Relaxed structures from a DFT study of interstitial La at the 30° Shockley partial in Si (Fd-3m)

They can include metastable forms and reference structures, such as a clean host or a free molecule. Learned potentials proposed many of the starting structures, and made any amorphous part.

The defect in the perfect supercell (LaSi576, net moment 1 μB), relaxed in r2SCAN:
577
Lattice="20.0042 -18.8602 0 20.0042 18.8602 0 0 0 15.3993" pbc="T T T"
Si 20.002 -16.498 0
Si 22.225 -15.717 0.001
Si 22.226 -13.358 0.001
Si 15.563 -13.338 0
Si 17.787 -12.56 0
Si 24.448 -12.577 0.001
Si 11.111 -10.205 0
Si 17.785 -10.206 0
Si 24.446 -10.217 0.003
Si 13.335 -9.423 0
Si 20.009 -9.426 -0.001
Si 26.668 -9.44 0
Si 13.336 -7.068 -0.001
Si 20.01 -7.07 -0.001
Si 26.676 -7.077 -0.001
Si 8.886 -6.284 -0.001
Si 15.56 -6.286 -0.001
Si 22.233 -6.284 -0.001
Si 28.906 -6.292 0.001
Si 8.886 -3.929 -0.001
Si 15.561 -3.931 -0.001
Si 22.232 -3.928 -0.001
Si 35.548 -3.923 0
Si 4.436 -3.145 -0.001
Si 11.111 -3.147 -0.001
Si 17.785 -3.148 0
Si 24.454 -3.139 0
Si 4.438 -0.79 -0.001
Si 11.111 -0.792 0
Si 17.784 -0.793 0
Si 24.451 -0.782 0
Si 37.786 -0.775 -0.001
Si 31.101 -0.666 0.025
Si 0 0.002 0.003
Si 6.661 -0.009 0
Si 13.335 -0.011 0
Si 20.006 -0.003 -0.001
Si 26.67 0.01 0.004
Si 33.347 0.06 0.014
Si 6.659 2.345 0
Si 13.336 2.344 0
Si 20.005 2.354 0
Si 26.671 2.368 0.001
Si 33.346 2.407 0.011
Si 8.883 3.122 0.001
Si 15.562 3.121 0.003
Si 22.226 3.143 0
Si 28.887 3.172 0.008
Si 35.573 3.171 0
Si 8.878 5.474 0
Si 15.564 5.473 0.008
Si 22.225 5.501 -0.001
Si 28.889 5.524 0.002
Si 11.105 6.238 0.011
Si 17.78 6.276 0.001
Si 24.446 6.29 -0.001
Si 31.115 6.301 0
Si 11.103 8.585 0.014
Si 17.781 8.634 0.003
Si 24.445 8.647 -0.001
Si 13.35 9.31 0.025
Si 20 9.426 0
Si 26.666 9.437 -0.001
Si 19.997 11.784 -0.001
Si 26.666 11.793 -0.001
Si 22.219 12.572 -0.001
Si 22.218 14.929 -0.001
Si 31.071 -3.014 0.079
Si 13.38 11.657 0.08
Si 18.892 -15.711 1.925
Si 18.892 -13.354 1.925
Si 25.558 -13.365 1.925
Si 14.447 -12.56 1.926
Si 21.115 -12.572 1.925
Si 14.448 -10.206 1.925
Si 21.114 -10.215 1.926
Si 27.779 -10.226 1.924
Si 9.998 -9.422 1.924
Si 16.672 -9.425 1.925
Si 23.336 -9.431 1.926
Si 9.999 -7.067 1.924
Si 16.673 -7.07 1.924
Si 23.34 -7.073 1.925
Si 30.006 -7.091 1.926
Si 12.223 -6.285 1.924
Si 18.897 -6.288 1.924
Si 25.563 -6.287 1.925
Si 32.222 -6.292 1.916
Si 5.549 -3.927 1.924
Si 12.223 -3.93 1.924
Si 18.898 -3.933 1.923
Si 25.563 -3.928 1.924
Si 32.233 -3.923 1.915
Si 7.773 -3.145 1.924
Si 14.448 -3.148 1.924
Si 21.12 -3.144 1.924
Si 27.786 -3.138 1.924
Si 34.449 -3.124 1.925
Si 1.11 -0.784 1.926
Si 7.775 -0.79 1.924
Si 14.448 -0.793 1.924
Si 21.117 -0.787 1.924
Si 27.781 -0.775 1.928
Si 34.451 -0.761 1.927
Si 3.332 -0.001 1.926
Si 9.999 -0.01 1.925
Si 16.672 -0.012 1.926
Si 23.338 0.001 1.925
Si 36.676 0.01 1.924
Si 9.999 2.345 1.926
Si 16.674 2.342 1.928
Si 3.331 2.356 1.925
Si 23.338 2.359 1.925
Si 29.991 2.41 1.945
Si 36.673 2.368 1.924
Si 5.554 3.139 1.925
Si 12.225 3.121 1.929
Si 18.893 3.137 1.925
Si 25.558 3.15 1.926
Si 32.222 3.172 1.934
Si 12.228 5.473 1.934
Si 18.892 5.495 1.926
Si 25.558 5.507 1.925
Si 32.225 5.524 1.929
Si 14.459 6.234 1.945
Si 7.777 6.276 1.924
Si 21.113 6.285 1.925
Si 27.777 6.303 1.928
Si 21.113 8.643 1.925
Si 27.778 8.657 1.925
Si 10 9.405 1.927
Si 16.669 9.419 1.928
Si 23.334 9.432 1.924
Si 16.664 11.783 1.923
Si 23.331 11.789 1.924
Si 18.887 12.573 1.924
Si 25.553 12.578 1.923
Si 18.887 14.932 1.924
Si 21.11 15.718 1.924
Si 29.98 0.067 1.963
Si 14.47 8.577 1.963
Si 20.002 -18.857 3.85
Si 20.002 -16.5 3.85
Si 22.225 -15.716 3.85
Si 15.557 -13.352 3.849
Si 22.226 -13.359 3.85
Si 17.78 -12.57 3.85
Si 24.448 -12.576 3.85
Si 17.78 -10.213 3.85
Si 24.449 -10.218 3.85
Si 13.334 -9.423 3.85
Si 26.672 -9.435 3.849
Si 13.335 -7.068 3.849
Si 20.006 -7.074 3.85
Si 26.674 -7.077 3.848
Si 8.886 -6.283 3.849
Si 15.56 -6.287 3.849
Si 22.229 -6.287 3.85
Si 28.897 -6.291 3.848
Si 8.887 -3.928 3.849
Si 15.561 -3.933 3.849
Si 22.23 -3.93 3.85
Si 28.898 -3.931 3.846
Si 35.558 -3.925 3.848
Si 17.785 -3.152 3.848
Si 4.44 -3.142 3.849
Si 11.111 -3.147 3.849
Si 31.117 -3.137 3.846
Si 4.443 -0.785 3.85
Si 11.112 -0.792 3.85
Si 17.785 -0.798 3.848
Si 31.113 -0.773 3.848
Si 37.783 -0.78 3.849
Si 6.666 -0.002 3.85
Si 20.004 -0.004 3.849
Si 6.666 2.354 3.85
Si 20.005 2.353 3.849
Si 33.336 2.371 3.85
Si 8.889 3.136 3.85
Si 22.225 3.144 3.849
Si 35.56 3.151 3.849
Si 8.89 5.494 3.849
Si 22.225 5.501 3.849
Si 24.445 6.291 3.849
Si 24.447 8.649 3.849
Si 13.338 9.417 3.848
Si 26.666 9.443 3.847
Si 13.334 11.781 3.847
Si 19.998 11.787 3.85
Si 26.665 11.797 3.848
Si 15.552 12.576 3.845
Si 22.221 12.575 3.849
Si 22.221 14.932 3.849
Si 17.776 15.722 3.848
Si 11.11 -10.203 3.851
Si 20.003 -9.43 3.85
Si 24.452 -3.143 3.85
Si 24.447 -0.784 3.852
Si 13.337 -0.013 3.851
Si 26.667 0.003 3.852
Si 33.335 0.012 3.852
Si 13.339 2.341 3.853
Si 26.669 2.364 3.851
Si 15.565 3.116 3.858
Si 28.883 3.177 3.864
Si 15.568 5.468 3.864
Si 28.886 5.529 3.858
Si 11.114 6.274 3.85
Si 17.781 6.281 3.851
Si 31.112 6.304 3.853
Si 11.116 8.632 3.852
Si 17.784 8.642 3.852
Si 20.004 9.429 3.852
Si 18.89 -15.714 5.774
Si 18.891 -13.356 5.774
Si 25.56 -13.362 5.774
Si 14.445 -12.567 5.774
Si 21.115 -12.573 5.774
Si 14.445 -10.21 5.774
Si 21.115 -10.216 5.774
Si 27.784 -10.221 5.774
Si 9.996 -9.418 5.774
Si 16.669 -9.428 5.774
Si 23.338 -9.431 5.774
Si 9.998 -7.064 5.774
Si 16.671 -7.072 5.774
Si 23.341 -7.074 5.774
Si 30.007 -7.079 5.774
Si 12.223 -6.285 5.774
Si 18.894 -6.29 5.774
Si 25.564 -6.288 5.774
Si 32.227 -6.289 5.774
Si 5.552 -3.926 5.774
Si 12.224 -3.93 5.774
Si 18.896 -3.934 5.774
Si 25.565 -3.93 5.774
Si 32.228 -3.927 5.774
Si 14.448 -3.151 5.774
Si 7.776 -3.143 5.774
Si 21.117 -3.146 5.774
Si 27.788 -3.143 5.774
Si 34.447 -3.136 5.773
Si 1.109 -0.784 5.774
Si 7.778 -0.787 5.774
Si 14.45 -0.797 5.774
Si 21.114 -0.789 5.774
Si 27.784 -0.783 5.774
Si 34.447 -0.777 5.774
Si 3.331 0.001 5.774
Si 10.001 -0.005 5.774
Si 16.676 -0.022 5.774
Si 23.333 0.001 5.774
Si 30.006 0.006 5.774
Si 36.671 0.006 5.774
Si 16.68 2.329 5.774
Si 3.332 2.358 5.774
Si 10.001 2.351 5.774
Si 23.335 2.359 5.774
Si 30.003 2.369 5.774
Si 36.671 2.364 5.774
Si 5.555 3.141 5.774
Si 12.226 3.132 5.774
Si 18.894 3.137 5.774
Si 25.556 3.149 5.774
Si 32.225 3.156 5.774
Si 12.226 5.489 5.774
Si 18.895 5.497 5.774
Si 25.556 5.508 5.774
Si 32.225 5.513 5.774
Si 7.779 6.281 5.774
Si 14.448 6.276 5.774
Si 21.115 6.286 5.774
Si 27.771 6.315 5.774
Si 14.445 8.639 5.774
Si 21.117 8.644 5.774
Si 27.775 8.666 5.774
Si 10.004 9.422 5.774
Si 16.666 9.428 5.774
Si 23.337 9.433 5.774
Si 16.663 11.787 5.774
Si 23.334 11.79 5.774
Si 18.886 12.575 5.774
Si 25.555 12.579 5.774
Si 18.886 14.933 5.774
Si 21.11 15.719 5.774
Si 20.002 -18.857 7.698
Si 20.002 -16.5 7.698
Si 22.225 -15.716 7.698
Si 15.557 -13.352 7.698
Si 22.226 -13.359 7.698
Si 17.78 -12.57 7.698
Si 24.449 -12.576 7.698
Si 11.11 -10.202 7.697
Si 17.78 -10.213 7.698
Si 24.449 -10.218 7.698
Si 13.334 -9.423 7.698
Si 20.003 -9.43 7.698
Si 26.672 -9.435 7.699
Si 13.335 -7.068 7.699
Si 20.007 -7.074 7.699
Si 26.674 -7.077 7.7
Si 8.886 -6.283 7.699
Si 15.559 -6.287 7.699
Si 22.229 -6.287 7.699
Si 28.897 -6.291 7.7
Si 8.886 -3.928 7.699
Si 15.561 -3.933 7.7
Si 22.23 -3.93 7.698
Si 28.898 -3.931 7.702
Si 35.558 -3.924 7.699
Si 17.785 -3.152 7.7
Si 4.44 -3.142 7.698
Si 11.111 -3.147 7.699
Si 24.453 -3.143 7.698
Si 31.117 -3.137 7.701
Si 4.443 -0.785 7.698
Si 11.112 -0.792 7.698
Si 17.785 -0.798 7.7
Si 24.447 -0.784 7.696
Si 31.113 -0.773 7.699
Si 37.783 -0.78 7.699
Si 6.666 -0.002 7.698
Si 13.337 -0.013 7.697
Si 20.004 -0.004 7.699
Si 26.667 0.003 7.696
Si 33.335 0.013 7.696
Si 13.339 2.341 7.695
Si 6.666 2.354 7.698
Si 20.005 2.353 7.699
Si 26.669 2.364 7.697
Si 33.336 2.371 7.698
Si 8.889 3.137 7.699
Si 15.565 3.116 7.69
Si 22.225 3.144 7.699
Si 28.883 3.177 7.684
Si 35.56 3.151 7.699
Si 8.89 5.494 7.699
Si 15.568 5.468 7.684
Si 22.225 5.501 7.699
Si 28.886 5.529 7.689
Si 11.114 6.274 7.698
Si 17.781 6.281 7.697
Si 24.445 6.291 7.699
Si 31.112 6.304 7.695
Si 11.116 8.632 7.696
Si 17.783 8.642 7.696
Si 24.446 8.649 7.699
Si 13.338 9.417 7.7
Si 20.004 9.429 7.696
Si 26.665 9.443 7.7
Si 13.334 11.781 7.701
Si 19.999 11.787 7.697
Si 26.665 11.797 7.7
Si 15.553 12.576 7.702
Si 22.221 12.575 7.698
Si 22.221 14.932 7.698
Si 17.776 15.722 7.699
Si 18.892 -15.711 9.623
Si 18.893 -13.354 9.623
Si 25.558 -13.364 9.623
Si 14.447 -12.56 9.622
Si 21.115 -12.572 9.623
Si 14.448 -10.205 9.623
Si 21.114 -10.215 9.622
Si 27.779 -10.226 9.624
Si 9.998 -9.422 9.623
Si 16.672 -9.425 9.623
Si 23.336 -9.431 9.622
Si 9.998 -7.067 9.624
Si 16.673 -7.07 9.624
Si 23.341 -7.073 9.624
Si 30.006 -7.091 9.622
Si 12.223 -6.285 9.624
Si 18.897 -6.288 9.624
Si 25.564 -6.287 9.624
Si 32.223 -6.292 9.632
Si 5.549 -3.927 9.624
Si 12.223 -3.93 9.624
Si 18.898 -3.933 9.625
Si 25.564 -3.928 9.624
Si 32.233 -3.923 9.632
Si 7.773 -3.145 9.624
Si 14.448 -3.148 9.624
Si 21.12 -3.144 9.624
Si 27.787 -3.138 9.624
Si 34.45 -3.124 9.622
Si 1.111 -0.785 9.621
Si 7.775 -0.79 9.623
Si 14.448 -0.793 9.623
Si 21.117 -0.787 9.623
Si 27.781 -0.774 9.62
Si 34.451 -0.761 9.621
Si 3.332 -0.001 9.622
Si 9.999 -0.01 9.623
Si 16.672 -0.012 9.623
Si 23.338 0.001 9.623
Si 36.676 0.011 9.624
Si 29.98 0.068 9.584
Si 9.999 2.345 9.622
Si 16.674 2.342 9.62
Si 3.331 2.356 9.623
Si 23.338 2.359 9.623
Si 29.991 2.411 9.603
Si 36.673 2.368 9.624
Si 5.554 3.139 9.623
Si 12.225 3.121 9.619
Si 18.893 3.137 9.623
Si 25.558 3.15 9.622
Si 32.222 3.172 9.614
Si 12.229 5.473 9.615
Si 18.893 5.495 9.622
Si 25.558 5.507 9.623
Si 32.225 5.524 9.619
Si 14.459 6.234 9.603
Si 7.777 6.276 9.624
Si 21.113 6.285 9.623
Si 27.777 6.303 9.62
Si 14.47 8.577 9.585
Si 21.113 8.643 9.622
Si 27.778 8.657 9.622
Si 10 9.406 9.621
Si 16.669 9.419 9.62
Si 23.334 9.432 9.623
Si 16.665 11.783 9.624
Si 23.331 11.789 9.623
Si 18.888 12.573 9.624
Si 25.553 12.578 9.624
Si 18.887 14.932 9.623
Si 21.11 15.718 9.623
Si 20.002 -16.498 11.547
Si 22.225 -15.717 11.547
Si 22.226 -13.358 11.547
Si 15.563 -13.338 11.547
Si 17.788 -12.56 11.548
Si 24.448 -12.577 11.548
Si 11.111 -10.205 11.548
Si 17.785 -10.206 11.548
Si 24.447 -10.217 11.545
Si 13.335 -9.423 11.548
Si 20.009 -9.425 11.549
Si 26.669 -9.44 11.549
Si 13.336 -7.068 11.549
Si 20.01 -7.07 11.549
Si 26.676 -7.077 11.55
Si 8.886 -6.284 11.549
Si 15.56 -6.286 11.549
Si 22.233 -6.284 11.549
Si 28.907 -6.293 11.548
Si 8.886 -3.929 11.549
Si 15.561 -3.931 11.549
Si 22.232 -3.928 11.549
Si 35.549 -3.923 11.547
Si 4.436 -3.145 11.549
Si 11.111 -3.147 11.549
Si 17.785 -3.148 11.549
Si 24.454 -3.139 11.549
Si 31.072 -3.011 11.468
Si 4.438 -0.79 11.549
Si 11.111 -0.792 11.548
Si 17.784 -0.793 11.548
Si 24.451 -0.782 11.548
Si 37.786 -0.775 11.548
Si 31.101 -0.664 11.522
Si 0 0.002 11.545
Si 6.661 -0.009 11.548
Si 13.335 -0.011 11.548
Si 20.006 -0.003 11.549
Si 26.67 0.01 11.544
Si 33.347 0.06 11.533
Si 6.659 2.345 11.548
Si 13.336 2.344 11.548
Si 20.005 2.354 11.548
Si 26.671 2.368 11.547
Si 33.345 2.407 11.537
Si 8.883 3.122 11.547
Si 15.562 3.121 11.545
Si 22.226 3.144 11.548
Si 28.887 3.172 11.54
Si 35.572 3.171 11.548
Si 8.878 5.474 11.548
Si 15.564 5.473 11.54
Si 22.225 5.501 11.548
Si 28.889 5.524 11.545
Si 11.105 6.239 11.537
Si 17.78 6.276 11.547
Si 24.446 6.29 11.548
Si 31.115 6.301 11.547
Si 11.103 8.585 11.534
Si 17.781 8.634 11.544
Si 24.445 8.647 11.548
Si 13.35 9.31 11.524
Si 20 9.426 11.547
Si 26.666 9.437 11.548
Si 13.381 11.658 11.469
Si 19.997 11.784 11.548
Si 26.666 11.793 11.548
Si 22.219 12.572 11.549
Si 22.218 14.929 11.549
Si 17.775 15.722 11.549
Si 28.901 -3.923 11.558
Si 15.551 12.568 11.557
Si 18.911 -15.687 13.474
Si 25.54 -13.389 13.474
Si 18.905 -13.336 13.473
Si 14.448 -12.56 13.473
Si 21.125 -12.561 13.474
Si 27.734 -10.282 13.474
Si 14.448 -10.206 13.474
Si 21.123 -10.206 13.473
Si 9.998 -9.423 13.474
Si 16.672 -9.425 13.474
Si 23.345 -9.425 13.474
Si 29.914 -7.202 13.475
Si 9.999 -7.067 13.474
Si 16.673 -7.069 13.474
Si 23.347 -7.069 13.474
Si 12.223 -6.285 13.474
Si 18.897 -6.286 13.474
Si 25.571 -6.282 13.474
La 32.227 -5.107 13.473
Si 5.549 -3.929 13.473
Si 12.223 -3.93 13.474
Si 18.897 -3.931 13.474
Si 25.567 -3.924 13.474
Si 7.774 -3.146 13.474
Si 14.448 -3.148 13.474
Si 21.119 -3.143 13.474
Si 27.785 -3.124 13.474
Si 34.542 -3.013 13.472
Si 32.228 -2.264 13.473
Si 1.101 -0.79 13.473
Si 7.774 -0.791 13.473
Si 14.448 -0.793 13.474
Si 21.118 -0.786 13.474
Si 27.781 -0.761 13.474
Si 34.481 -0.665 13.473
Si 3.323 -0.009 13.474
Si 9.998 -0.01 13.474
Si 16.672 -0.011 13.474
Si 23.34 0.002 13.474
Si 29.988 0.061 13.473
Si 36.721 0.066 13.473
Si 3.321 2.345 13.473
Si 9.998 2.345 13.474
Si 16.673 2.344 13.473
Si 23.338 2.36 13.474
Si 29.991 2.407 13.473
Si 36.698 2.409 13.473
Si 5.541 3.12 13.474
Si 12.223 3.125 13.474
Si 18.893 3.137 13.474
Si 25.56 3.149 13.474
Si 32.227 3.166 13.474
Si 12.223 5.479 13.474
Si 18.891 5.495 13.473
Si 25.558 5.507 13.473
Si 32.228 5.519 13.473
Si 7.752 6.236 13.474
Si 14.459 6.237 13.474
Si 21.113 6.285 13.474
Si 27.778 6.301 13.473
Si 14.464 8.584 13.474
Si 21.112 8.642 13.473
Si 27.779 8.656 13.473
Si 9.969 9.31 13.474
Si 16.67 9.406 13.473
Si 23.333 9.431 13.473
Si 12.224 10.91 13.474
Si 16.666 11.769 13.473
Si 23.332 11.788 13.473
Si 18.884 12.568 13.473
Si 25.554 12.575 13.474
Si 18.88 14.927 13.473
Si 21.104 15.713 13.473
Si 28.9 -3.923 15.39
Si 15.55 12.567 15.389
Si 17.774 15.722 15.397
